Relaxed point defects in KRbNb2O6 (P4/mmm)

Each is one defect in a periodic cell, named by the atoms that it adds and removes. Nearby atoms may have rearranged, and its site needn't be the most stable one. Unless it was free, the lattice is the bulk crystal's, which may come from another functional.

Nb in place of one O atom (K8Nb17O47Rb8, charge +1), loosely relaxed in r2SCAN:
80
Lattice="7.5694 7.5694 0 -7.5694 7.5694 0 0 0 11.6719" pbc="T T T"
K 0 11.425 0.014
O 0.001 5.734 1.79
O -5.798 7.469 1.835
O 5.801 7.47 1.832
O -3.659 5.659 1.901
O 3.66 5.663 1.901
O -1.942 11.37 1.879
O 1.942 11.368 1.879
O -1.835 7.629 1.982
O 1.835 7.631 1.975
O -3.787 9.393 1.953
O 3.789 9.391 1.967
O -0.002 9.558 2.036
O -1.669 3.769 2.181
O 1.672 3.772 2.19
O 0.001 13.225 2.448
Nb -1.899 1.915 2.476
Nb 1.903 1.917 2.474
Nb -5.529 5.617 2.612
Nb 5.53 5.618 2.613
Nb -1.817 5.765 2.573
Nb 1.818 5.769 2.575
Nb -1.896 9.507 2.582
Nb 1.893 9.506 2.582
Nb 0.001 0.228 3.087
O -6.158 8.893 4.243
O 6.16 8.896 4.245
O -5.317 5.588 4.384
O 5.319 5.59 4.384
O -1.782 5.808 4.358
O 1.783 5.818 4.359
O -1.941 9.533 4.37
O 1.934 9.532 4.371
Rb 0.001 3.791 5.753
Rb -3.757 7.599 5.849
Rb 3.757 7.6 5.849
Rb -0.001 11.385 5.787
Rb -3.768 3.811 5.923
Rb 3.768 3.813 5.921
Rb -0.001 7.64 5.889
Rb 0.001 0.023 6.476
O -1.982 1.994 7.253
O 1.984 1.994 7.254
O -1.873 5.705 7.298
O 1.873 5.707 7.299
O -1.882 9.534 7.323
O 1.881 9.534 7.323
O -1.936 13.16 7.297
O 1.936 13.158 7.297
Nb -1.926 1.947 9.046
Nb 1.928 1.946 9.046
Nb -5.649 5.659 9.086
Nb -1.879 5.713 9.087
Nb 1.879 5.714 9.088
Nb 5.649 5.66 9.086
Nb -1.886 9.5 9.112
Nb 1.886 9.5 9.112
O 0.001 1.9 9.538
O -5.671 7.585 9.565
O 5.672 7.586 9.567
O 0 13.244 9.629
O -1.878 3.811 9.692
O 1.88 3.812 9.69
O -3.765 5.692 9.703
O 0 5.71 9.714
O 3.765 5.695 9.702
O -1.887 7.604 9.687
O 1.886 7.605 9.688
O -3.786 9.483 9.71
O -0.001 9.519 9.721
O 3.786 9.483 9.709
O -1.916 11.374 9.776
O 1.916 11.373 9.777
K 0.002 0.008 11.41
K -3.717 3.783 11.649
K 0.002 3.788 11.601
K 3.717 3.786 11.648
K -3.792 7.574 11.633
K 3.792 7.577 11.634
K -0.002 7.656 11.639

Nb in place of one O atom (K8Nb17O47Rb8, charge +3), loosely relaxed in r2SCAN:
80
Lattice="7.5694 7.5694 0 -7.5694 7.5694 0 0 0 11.6719" pbc="T T T"
O 0.001 5.596 1.796
O -5.866 7.671 1.832
O 5.856 7.667 1.837
O -1.761 3.681 1.876
O 1.757 3.678 1.874
O -3.7 5.715 1.861
O 3.701 5.708 1.865
O 0.002 9.558 1.88
O -1.898 11.395 2.026
O 1.9 11.396 2.022
O -1.755 7.576 2.147
O -3.678 9.342 2.085
O 3.677 9.347 2.059
O 1.758 7.573 2.151
O 0.002 13.407 2.287
Nb -1.822 5.691 2.529
Nb 1.825 5.686 2.53
Nb -5.536 5.658 2.573
Nb 5.54 5.661 2.577
Nb -5.512 9.55 2.576
Nb 1.793 9.483 2.649
Nb 5.508 9.551 2.572
Nb -1.787 9.486 2.654
Nb 0.001 0.319 3.101
O -1.82 5.512 4.295
O 1.822 5.504 4.296
O -5.373 5.684 4.336
O 5.377 5.689 4.34
O -6.136 8.978 4.261
O 6.13 8.984 4.256
O -1.752 9.522 4.428
O 1.77 9.523 4.423
Rb -3.71 7.576 5.93
Rb 0.002 7.57 5.934
Rb 3.71 7.574 5.933
Rb 0.004 11.393 5.947
Rb -3.821 3.826 5.968
Rb -0.001 3.802 5.972
Rb 3.823 3.823 5.967
Rb -0.001 0.005 6.528
O -5.54 9.541 7.222
O 5.539 9.541 7.22
O -5.61 5.624 7.288
O 5.611 5.619 7.287
O -1.899 5.715 7.289
O 1.9 5.71 7.289
O -1.863 9.502 7.325
O 1.864 9.503 7.324
Nb -5.623 9.511 9.014
Nb 5.621 9.511 9.012
Nb -5.642 5.673 9.078
Nb -1.889 5.711 9.081
Nb 1.889 5.709 9.081
Nb 5.641 5.671 9.077
Nb -1.872 9.492 9.113
Nb 1.873 9.492 9.112
O -0.002 1.906 9.464
O -5.658 7.602 9.585
O 5.655 7.601 9.58
O 0 13.282 9.601
O -1.906 3.804 9.665
O 1.903 3.802 9.67
O -3.77 5.704 9.723
O 0 5.688 9.68
O 3.769 5.699 9.723
O -1.877 7.595 9.699
O 1.878 7.594 9.696
O -3.771 9.488 9.708
O 3.77 9.487 9.711
O -1.894 11.383 9.749
O 1.895 11.384 9.746
O 0.001 9.51 9.754
K -0.004 0.041 11.352
K -0.002 3.75 11.483
K -3.76 7.612 11.6
K 0.002 7.599 11.625
K 3.76 7.606 11.598
K -3.782 11.346 11.61
K 3.783 11.35 11.607
K 0.001 11.459 11.64

Nb in place of one O atom (K8Nb17O47Rb8, charge +5), loosely relaxed in r2SCAN:
80
Lattice="7.5694 7.5694 0 -7.5694 7.5694 0 0 0 11.6719" pbc="T T T"
O 0 13.104 1.524
O -1.786 3.812 1.734
O 1.786 3.813 1.733
O -4.045 5.737 1.911
O 4.043 5.736 1.911
O -1.977 7.594 1.904
O 1.977 7.594 1.904
O -6.186 8.001 1.903
O 6.188 8.002 1.902
O 0 9.551 1.921
O 0 5.75 2.232
O -3.673 9.561 2.412
O 3.672 9.563 2.405
Nb -2.054 2.125 2.547
Nb 2.053 2.127 2.547
Nb -1.948 5.736 2.486
Nb 1.948 5.735 2.486
Nb -1.73 13.21 2.552
Nb 1.73 13.21 2.552
Nb -1.73 9.34 2.811
Nb 1.731 9.34 2.81
O -1.745 11.415 3.024
O 1.745 11.416 3.026
Nb 0.001 0.417 3.596
O -2.134 5.586 4.226
O 2.133 5.586 4.226
O -6.185 6.546 4.166
O 6.184 6.547 4.164
O -1.386 1.831 4.272
O 1.385 1.831 4.273
O -1.577 8.918 4.499
O 1.58 8.919 4.498
Rb -3.781 11.289 5.87
Rb 3.782 11.288 5.871
Rb 0 3.876 6.002
Rb -3.811 7.51 5.958
Rb 3.812 7.51 5.958
Rb 0 11.204 5.978
Rb 0.001 7.424 6.273
Rb 0 15.082 6.793
O -1.969 2.009 7.209
O 1.969 2.008 7.209
O -2.028 9.415 7.246
O 2.029 9.415 7.246
O -1.997 13.045 7.177
O 1.997 13.046 7.177
O -2.014 5.634 7.265
O 2.016 5.633 7.265
Nb -1.921 1.922 8.998
Nb 1.921 1.922 8.998
Nb -1.935 9.402 9.03
Nb 1.936 9.402 9.029
Nb -1.931 13.145 8.97
Nb 1.932 13.145 8.97
Nb -1.934 5.661 9.053
Nb 1.934 5.661 9.053
O -5.722 7.532 9.37
O 5.722 7.532 9.369
O 0 1.921 9.549
O 0.001 5.701 9.525
O 0.001 9.381 9.468
O 0 13.151 9.46
O -1.922 3.796 9.689
O 1.923 3.795 9.69
O -3.823 5.662 9.721
O 3.824 5.662 9.722
O -1.943 7.54 9.706
O 1.944 7.54 9.705
O -3.821 9.429 9.721
O 3.822 9.429 9.721
O -1.909 11.28 9.671
O 1.911 11.28 9.67
K 0 15.071 11.274
K 0 3.846 11.411
K 0.001 11.205 11.386
K -3.902 7.578 11.536
K 0.001 7.574 11.536
K 3.902 7.577 11.536
K -3.737 11.334 11.533
K 3.737 11.335 11.533

Nb in place of one O atom (K8Nb17O47Rb8, charge +2, atomic moments summing to 0.8 μB), loosely relaxed in r2SCAN:
80
Lattice="7.5694 7.5694 0 -7.5694 7.5694 0 0 0 11.6719" pbc="T T T"
O 0.001 5.693 1.791
O -5.808 7.533 1.83
O 5.814 7.539 1.83
O -3.672 5.672 1.883
O 3.674 5.679 1.884
O -1.925 11.379 1.93
O 1.924 11.376 1.928
O -1.821 7.618 2.003
O 1.819 7.621 1.997
O -3.757 9.384 1.964
O 3.759 9.384 1.98
O -0.002 9.554 2.016
O -1.697 3.737 2.084
O 1.701 3.741 2.094
O 0 13.293 2.411
Nb -5.6 9.503 2.528
Nb 5.604 9.504 2.533
Nb -5.524 5.631 2.6
Nb 5.525 5.634 2.601
Nb -1.818 5.753 2.554
Nb 1.819 5.757 2.555
Nb -1.869 9.499 2.604
Nb 1.865 9.499 2.606
Nb 0.003 0.256 3.061
O -1.789 5.753 4.334
O 1.789 5.763 4.335
O -6.132 8.926 4.25
O 6.133 8.929 4.253
O -5.322 5.614 4.366
O 5.322 5.617 4.366
O -1.925 9.518 4.385
O 1.915 9.517 4.387
Rb 0.001 3.828 5.846
Rb -0.001 11.376 5.833
Rb 3.793 3.81 5.949
Rb -3.735 7.575 5.907
Rb -0.001 7.621 5.904
Rb 3.733 7.576 5.908
Rb -3.794 3.809 5.951
Rb 0.001 0.023 6.495
O -1.983 1.996 7.247
O 1.984 1.997 7.247
O -1.876 5.694 7.296
O 1.876 5.695 7.297
O -1.871 9.525 7.319
O 1.871 9.524 7.32
O -1.932 13.164 7.293
O 1.932 13.162 7.293
Nb -1.929 1.945 9.038
Nb 1.931 1.945 9.039
Nb -5.651 5.659 9.081
Nb -1.881 5.706 9.087
Nb 1.881 5.707 9.087
Nb 5.651 5.66 9.082
Nb -1.881 9.496 9.108
Nb 1.88 9.495 9.108
O 0.001 1.906 9.541
O -5.67 7.589 9.564
O 5.672 7.59 9.568
O 0 13.253 9.634
O -1.886 3.806 9.701
O 1.888 3.807 9.699
O -3.77 5.69 9.7
O 0 5.699 9.709
O 3.77 5.694 9.701
O -1.885 7.597 9.68
O 1.884 7.598 9.682
O -3.782 9.483 9.704
O 0 9.511 9.73
O 3.782 9.483 9.703
O -1.908 11.373 9.767
O 1.907 11.372 9.768
K 0.003 0.02 11.389
K -3.743 3.782 11.632
K 0.003 3.774 11.571
K 3.743 3.785 11.631
K -3.775 7.579 11.605
K -0.002 7.636 11.625
K 3.775 7.584 11.607
K -0.001 11.422 11.666

Nb in place of one O atom (K8Nb17O47Rb8, charge +4, atomic moments summing to 0.7 μB), loosely relaxed in r2SCAN:
80
Lattice="7.5694 7.5694 0 -7.5694 7.5694 0 0 0 11.6719" pbc="T T T"
O 0 13.067 1.531
O -1.836 3.863 1.773
O 1.836 3.863 1.773
O -4.034 5.773 1.945
O 4.035 5.773 1.946
O -1.933 7.581 1.878
O 1.934 7.582 1.878
O -6.155 7.876 1.935
O 6.156 7.876 1.935
O 0 9.561 1.944
O -3.68 9.54 2.105
O 3.68 9.54 2.105
O 0 5.735 2.301
Nb -2.025 2.102 2.493
Nb 2.026 2.102 2.493
Nb -1.953 5.748 2.529
Nb 1.952 5.748 2.529
Nb -1.727 13.252 2.565
Nb 1.727 13.253 2.565
Nb -1.791 9.37 2.74
Nb 1.791 9.37 2.74
O -1.781 11.422 2.991
O 1.781 11.422 2.99
Nb 0 0.371 3.596
O -1.398 1.822 4.231
O 1.397 1.822 4.231
O -6.18 6.522 4.226
O 6.179 6.523 4.226
O -2.141 5.64 4.279
O 2.14 5.64 4.28
O -1.738 8.962 4.448
O 1.737 8.962 4.449
Rb 0 3.87 5.942
Rb 0 11.205 5.894
Rb -3.781 11.279 5.852
Rb 3.782 11.279 5.852
Rb -3.822 7.503 5.975
Rb 3.822 7.503 5.975
Rb 0 7.429 6.121
Rb 0 15.071 6.796
O -1.953 2.019 7.222
O 1.953 2.018 7.222
O -1.988 13.022 7.197
O 1.989 13.023 7.197
O -1.981 5.636 7.281
O 1.982 5.635 7.281
O -1.995 9.407 7.258
O 1.996 9.407 7.258
Nb -1.915 1.925 9.013
Nb 1.916 1.925 9.013
Nb -1.927 9.399 9.043
Nb 1.928 9.399 9.043
Nb -1.928 13.139 8.988
Nb 1.928 13.139 8.988
Nb -1.923 5.661 9.07
Nb 1.923 5.661 9.07
O -5.728 7.532 9.37
O 5.729 7.532 9.37
O 0.001 9.38 9.508
O 0 13.15 9.49
O 0 1.923 9.582
O 0 5.699 9.573
O -1.917 3.797 9.707
O 1.917 3.797 9.708
O -3.821 5.667 9.72
O 3.822 5.667 9.72
O -1.941 7.541 9.721
O 1.942 7.541 9.72
O -3.821 9.432 9.713
O 3.822 9.432 9.713
O -1.908 11.277 9.69
O 1.909 11.277 9.69
K 0 15.076 11.316
K 0.001 11.196 11.421
K 0 3.842 11.482
K -3.897 7.588 11.57
K 0.001 7.564 11.572
K 3.898 7.588 11.57
K -3.737 11.356 11.565
K 3.738 11.357 11.565

Nb in place of one Rb atom (K8Nb17O48Rb7, charge +4), loosely relaxed in r2SCAN:
80
Lattice="7.5694 7.5694 0 -7.5694 7.5694 0 0 0 11.6719" pbc="T T T"
K 3.736 11.389 0.125
O -1.807 11.374 1.723
O 1.868 3.797 1.783
O -0.143 1.855 1.911
O -5.635 7.546 1.93
O -3.725 9.483 1.851
O 0.148 13.13 1.88
O 5.704 7.253 2.024
O 2.001 7.421 2.013
O 0.136 9.423 1.988
O -0.157 5.493 2.063
O -1.873 7.539 2.079
O -3.747 5.557 2.155
O 4.068 9.319 2.271
O 2.047 11.317 2.33
Nb -5.574 9.514 2.425
Nb -1.794 9.448 2.486
Nb 1.753 5.601 2.676
Nb 2.014 9.394 2.666
Nb -1.881 13.063 2.652
Nb 1.811 13.316 2.66
O 3.828 5.4 2.827
Nb -1.946 5.705 2.856
Nb -1.673 1.685 2.972
O -1.791 3.501 3.403
O 2.02 2.028 4.189
O -1.893 9.629 4.244
O 1.561 5.557 4.434
O 1.89 9.311 4.428
O -1.261 12.975 4.502
O 1.34 13.672 4.464
O -2.032 6.113 4.567
O 6.591 8.278 4.669
Nb -0.318 14.273 5.563
Rb 3.765 3.838 5.791
Rb -3.964 7.736 5.82
Rb 0.081 3.539 5.876
Rb -3.746 4.057 5.903
Rb 0.082 7.429 5.912
Rb 3.643 7.751 5.947
Rb -0.047 10.83 5.989
O 5.932 6.346 6.914
O 1.006 13.819 7.029
O -1.47 5.495 7.179
O -1.905 8.999 7.201
O -2.107 2.193 7.279
O 2.149 5.757 7.348
O 1.975 1.976 7.369
O 1.994 9.567 7.374
O -3.957 5.849 8.428
O -2.038 11.43 8.548
Nb 5.639 5.779 8.818
Nb -5.78 5.883 8.778
Nb -1.788 5.697 8.909
Nb -1.943 9.396 8.929
Nb -1.989 2.056 9.05
Nb 1.888 1.981 9.137
Nb 1.995 5.765 9.119
Nb 1.877 9.597 9.143
O 5.506 7.734 9.37
O 1.818 11.664 9.541
O -0.069 2.015 9.596
O 0.073 5.71 9.581
O -0.104 9.606 9.645
O 1.948 3.839 9.716
O -1.968 7.5 9.663
O 1.916 7.676 9.684
O -3.757 9.476 9.729
O -0.31 13.268 9.685
O -2.089 4.006 9.804
O 3.926 5.704 9.78
O -5.742 7.51 9.769
O 3.692 9.667 9.847
K -0.065 3.846 11.585
K 7.437 7.558 11.6
K -3.739 11.383 11.607
K 0.115 11.384 11.616
K -3.734 7.483 11.667
K -0.02 7.52 11.654
K 3.88 7.635 11.661

Nb in place of one Rb atom (K8Nb17O48Rb7, charge +3, atomic moments summing to 0.9 μB), loosely relaxed in r2SCAN:
80
Lattice="7.5694 7.5694 0 -7.5694 7.5694 0 0 0 11.6719" pbc="T T T"
K 3.866 7.601 -0.001
K 3.723 11.374 0.134
O -1.803 11.365 1.742
O 1.868 3.791 1.763
O -3.72 9.489 1.842
O 0.138 13.156 1.821
O -0.127 1.868 1.907
O -5.631 7.565 1.904
O 5.705 7.295 2.021
O 1.972 7.425 2.003
O 0.13 9.423 1.987
O -0.159 5.492 2.054
O -3.741 5.556 2.122
O -1.877 7.543 2.079
O 4.032 9.324 2.263
O 2.027 11.314 2.345
Nb -5.569 9.511 2.425
Nb -1.795 9.451 2.497
Nb -1.853 13.085 2.639
Nb 1.805 13.314 2.631
Nb 1.776 5.596 2.664
Nb 2.01 9.386 2.679
O 3.815 5.423 2.751
Nb -1.948 5.699 2.842
Nb -1.679 1.688 2.938
O -1.814 3.514 3.362
O 2.03 2.033 4.191
O -1.894 9.627 4.258
O 1.561 5.543 4.423
O 1.889 9.291 4.442
O 1.373 13.677 4.416
O -1.282 13.019 4.46
O -2.049 6.099 4.56
O 6.526 8.349 4.641
Nb -0.289 14.358 5.551
Rb 3.764 3.869 5.774
Rb -3.979 7.729 5.819
Rb 0.065 3.528 5.867
Rb -3.743 4.067 5.925
Rb 0.063 7.426 5.896
Rb 3.657 7.734 5.969
Rb -0.055 10.871 5.977
O 5.922 6.282 6.985
O 1.039 13.725 7.057
O -1.464 5.487 7.201
O -1.911 9.019 7.211
O 1.983 1.997 7.349
O -2.126 2.17 7.306
O 2.102 5.753 7.329
O 1.981 9.562 7.371
O -3.934 5.817 8.482
O -2.004 11.41 8.668
Nb 5.68 5.794 8.83
Nb -5.791 5.867 8.799
Nb -1.807 5.69 8.93
Nb -1.941 9.401 8.948
Nb -1.987 2.043 9.079
Nb 1.894 1.983 9.12
Nb 1.981 5.76 9.104
Nb 1.873 9.588 9.143
O 5.546 7.733 9.467
O 1.824 11.624 9.547
O -0.055 2.031 9.59
O 0.067 5.699 9.602
O 1.958 3.836 9.72
O 3.905 5.726 9.724
O -5.735 7.536 9.733
O -1.961 7.493 9.68
O 1.909 7.667 9.684
O -3.759 9.467 9.739
O -0.093 9.572 9.661
O -0.247 13.281 9.688
O -2.081 3.989 9.831
O 3.694 9.643 9.858
K -0.054 3.846 11.587
K 7.461 7.571 11.6
K -3.714 11.412 11.593
K 0.092 11.379 11.6
K -3.739 7.476 11.659
K -0.023 7.513 11.661

Nb in place of one K atom (K7Nb17O48Rb8, charge +4), loosely relaxed in r2SCAN:
80
Lattice="7.5694 7.5694 0 -7.5694 7.5694 0 0 0 11.6719" pbc="T T T"
Nb 0.003 0.004 0.012
K -0.001 7.569 0
K -3.571 7.569 0.054
K 3.572 7.572 0.055
O -0.003 1.633 1.216
O 0 13.511 1.22
O -5.743 7.573 1.513
O 5.741 7.57 1.522
O -1.766 3.759 1.897
O 1.764 3.757 1.898
O -1.762 11.384 1.906
O 1.763 11.384 1.901
O -3.779 5.648 1.997
O 3.776 5.644 1.995
O 0 5.741 2.021
O 0 9.4 2.011
O -3.777 9.497 2
O 3.776 9.498 1.996
O -1.922 7.57 2.177
O 1.924 7.569 2.18
Nb -5.673 5.697 2.334
Nb 5.667 5.698 2.34
Nb -5.671 9.443 2.336
Nb 5.669 9.445 2.336
Nb -1.865 5.653 2.636
Nb 1.862 5.652 2.637
Nb -1.862 9.484 2.636
Nb 1.861 9.484 2.635
O 1.7 1.745 4.095
O -1.709 1.754 4.097
O -1.71 13.39 4.101
O 1.693 13.392 4.093
O -1.883 5.545 4.404
O 1.879 5.543 4.405
O -1.869 9.583 4.405
O 1.87 9.587 4.404
Rb -0.001 0.004 5.832
Rb -3.79 3.791 5.832
Rb 3.791 3.793 5.839
Rb -3.887 7.576 5.796
Rb -0.001 7.57 5.839
Rb 3.885 7.574 5.795
Rb 0 3.693 5.875
Rb 0 11.449 5.877
O -2.035 5.715 7.255
O 2.034 5.72 7.257
O -2.041 9.438 7.258
O 2.042 9.435 7.258
O -5.84 5.862 7.562
O 5.832 5.866 7.562
O -5.825 9.281 7.564
O 5.846 9.276 7.566
Nb -1.923 5.717 9.024
Nb 1.92 5.718 9.026
Nb -1.921 9.431 9.026
Nb 1.925 9.431 9.026
Nb -1.858 1.909 9.325
Nb 1.869 1.908 9.325
Nb -1.865 13.238 9.323
Nb 1.861 13.238 9.322
O 0 5.655 9.457
O 0 9.496 9.456
O -1.932 3.806 9.663
O 1.936 3.806 9.661
O -1.831 7.573 9.667
O 1.831 7.575 9.672
O -1.936 11.343 9.666
O 1.934 11.341 9.668
O -3.824 5.816 9.753
O 3.823 5.819 9.759
O -3.821 9.332 9.768
O 3.826 9.33 9.756
O 0.004 1.861 10.146
O -0.002 13.285 10.145
O -5.963 7.571 10.442
O 5.966 7.575 10.446
K 0.001 4.023 11.604
K -0.002 11.124 11.605
K -3.784 3.789 11.665
K 3.786 3.788 11.666

Nb in place of one K atom (K7Nb17O48Rb8, charge +3, atomic moments summing to 0.9 μB), loosely relaxed in r2SCAN:
80
Lattice="7.5694 7.5694 0 -7.5694 7.5694 0 0 0 11.6719" pbc="T T T"
Nb 0 0.002 0.002
K -3.589 7.572 0.015
K 3.588 7.573 0.015
O 0 1.686 1.385
O -5.765 7.571 1.443
O 5.765 7.571 1.443
O 0 13.456 1.385
O -1.81 3.765 1.925
O 1.81 3.765 1.925
O -1.812 11.378 1.922
O 1.811 11.378 1.923
O -3.781 5.687 1.961
O 0 5.716 2.033
O 3.78 5.688 1.962
O 0 9.427 2.034
O -3.782 9.456 1.961
O 3.782 9.456 1.962
O -1.894 7.571 2.126
O 1.894 7.571 2.127
Nb -5.692 5.707 2.332
Nb 5.692 5.706 2.332
Nb -5.693 9.437 2.334
Nb 5.693 9.436 2.334
Nb -1.881 5.665 2.624
Nb 1.881 5.665 2.624
Nb -1.882 9.478 2.623
Nb 1.881 9.478 2.623
O -1.717 1.725 4.102
O 1.717 1.726 4.102
O -1.719 13.416 4.1
O 1.72 13.416 4.101
O -1.912 5.583 4.399
O 1.912 5.583 4.399
O -1.913 9.555 4.397
O 1.911 9.556 4.398
Rb 0 0.002 5.832
Rb 0 3.691 5.843
Rb -3.787 3.793 5.837
Rb 3.788 3.793 5.836
Rb -3.883 7.576 5.826
Rb 0 7.571 5.837
Rb 3.883 7.576 5.826
Rb 0 11.45 5.842
O -1.991 5.67 7.266
O 1.992 5.67 7.266
O -1.994 9.482 7.265
O 1.995 9.482 7.265
O -1.723 1.725 7.559
O 1.721 1.723 7.559
O -5.849 5.848 7.557
O 5.848 5.847 7.557
Nb -1.909 5.694 9.041
Nb 1.91 5.694 9.041
Nb -1.91 9.452 9.04
Nb 1.909 9.452 9.04
Nb -1.86 1.882 9.328
Nb 1.859 1.882 9.328
Nb -1.859 13.262 9.326
Nb 1.859 13.262 9.326
O 0 5.68 9.525
O 0 9.466 9.522
O -1.856 7.573 9.643
O 1.856 7.573 9.642
O -1.89 3.796 9.701
O 1.889 3.795 9.7
O -3.812 5.765 9.736
O 3.812 5.764 9.737
O -3.812 9.379 9.736
O 3.812 9.38 9.737
O -1.89 11.349 9.703
O 1.89 11.349 9.703
O -0.001 1.823 10.218
O 0 13.32 10.216
O -5.899 7.572 10.271
O 5.898 7.572 10.27
K 0 3.994 11.645
K 0 11.15 11.645
K -3.784 3.787 11.666
K 3.783 3.787 11.666
K 0 7.573 11.668
